Relaxed surfaces of Ti2WVC4 (I-4m2)

Miller indices refer to the conventional cell with roughly a = 4.3 Å, c = 8.6 Å. A slab's termination, or an adsorbate's site, needn't be the most stable one. Unless it was free, the lattice is the bulk crystal's, which may come from another functional.

A (001) slab (24 C, 12 Ti, 6 V and 6 W atoms), relaxed in r2SCAN with the first 16 atoms held:
48
Lattice="6.0626 0 0 0 6.0624 0 0 0 25.4717" pbc="T T F"
C 0 0 11.682
C 3.031 0 11.656
Ti 1.516 1.516 11.669
V 4.547 1.516 11.669
C 0 3.031 11.656
C 3.031 3.031 11.682
V 1.516 4.547 11.669
Ti 4.547 4.547 11.669
Ti 0 0 13.812
W 3.031 0 13.812
C 1.516 1.516 13.816
C 4.547 1.516 13.808
W 0 3.031 13.812
Ti 3.031 3.031 13.812
C 1.516 4.547 13.808
C 4.547 4.547 13.816
C 0 0 7.337
C 3.031 3.031 7.337
C 3.031 0 7.373
Ti 4.547 1.516 7.441
C 0 3.031 7.373
Ti 1.516 4.547 7.441
V 1.516 1.516 7.544
V 4.547 4.547 7.544
W 0 0 9.55
C 1.516 1.516 9.503
C 4.547 1.516 9.514
W 3.031 3.031 9.55
C 1.516 4.547 9.514
C 4.547 4.547 9.503
Ti 3.031 0 9.556
Ti 0 3.031 9.556
V 1.516 1.516 15.915
Ti 4.547 1.516 15.922
Ti 1.516 4.547 15.922
V 4.547 4.547 15.915
C 0 0 15.975
C 3.031 0 15.985
C 0 3.031 15.985
C 3.031 3.031 15.975
W 0 0 17.952
Ti 3.031 0 18.011
Ti 0 3.031 18.011
W 3.031 3.031 17.952
C 4.547 1.516 18.124
C 1.516 4.547 18.124
C 1.516 1.516 18.173
C 4.547 4.547 18.173

A (100) slab (40 C, 20 Ti, 10 V and 10 W atoms), relaxed in r2SCAN:
80
Lattice="8.5737 0 0 0 8.5714 0 0 0 23.3137" pbc="T T F"
C 2.143 0.032 7.335
C 6.43 0.032 7.335
C -0.001 2.159 7.347
C 4.286 2.159 7.347
C 2.142 4.252 7.331
C 6.429 4.252 7.331
C 0 6.418 7.298
C 4.287 6.418 7.298
Ti -0.001 0.012 7.42
Ti 4.286 0.012 7.42
Ti 2.142 6.423 7.427
Ti 6.429 6.423 7.427
W 0 4.272 7.534
W 4.287 4.272 7.534
V 2.143 2.149 7.563
V 6.43 2.149 7.563
C 2.143 2.151 9.505
C 6.43 2.151 9.505
C 0 4.297 9.506
Ti 2.143 4.321 9.543
C 4.287 4.297 9.506
Ti 6.43 4.321 9.543
C 2.143 6.419 9.481
C 6.43 6.419 9.481
V 4.286 6.478 9.547
V 8.573 6.478 9.547
W 2.143 8.541 9.529
W 6.43 8.541 9.529
C -0.001 8.56 9.485
C 4.286 8.56 9.485
Ti 0 2.098 9.566
Ti 4.287 2.098 9.566
C 0 2.132 11.657
V 2.144 2.132 11.657
C 4.287 2.132 11.657
V 6.43 2.132 11.657
W 0 4.287 11.657
C 2.144 4.282 11.657
W 4.287 4.287 11.657
C 6.43 4.282 11.657
C 0 6.436 11.657
Ti 2.144 6.438 11.657
C 4.287 6.436 11.657
Ti 6.43 6.438 11.657
Ti 0 8.558 11.657
C 2.144 8.57 11.657
Ti 4.287 8.558 11.657
C 6.43 8.57 11.657
Ti 0.001 2.098 13.747
Ti 4.287 2.098 13.747
C 2.144 2.151 13.809
C 6.431 2.151 13.809
C 0.001 4.297 13.808
Ti 2.144 4.321 13.771
C 4.287 4.297 13.808
Ti 6.431 4.321 13.771
C 2.144 6.419 13.832
C 6.431 6.419 13.832
V 0.001 6.478 13.767
V 4.288 6.478 13.767
W 2.144 8.541 13.785
W 6.431 8.541 13.785
C 0.001 8.56 13.829
C 4.288 8.56 13.829
V 2.144 2.149 15.751
V 6.431 2.149 15.751
W 0 4.272 15.78
W 4.287 4.272 15.78
Ti 0.001 0.012 15.894
Ti 4.288 0.012 15.894
Ti 2.145 6.423 15.887
Ti 6.432 6.423 15.887
C 2.144 0.032 15.979
C 6.431 0.032 15.979
C 0.001 2.159 15.966
C 4.288 2.159 15.966
C 2.145 4.252 15.982
C 6.432 4.252 15.982
C 0.001 6.418 16.015
C 4.287 6.418 16.015
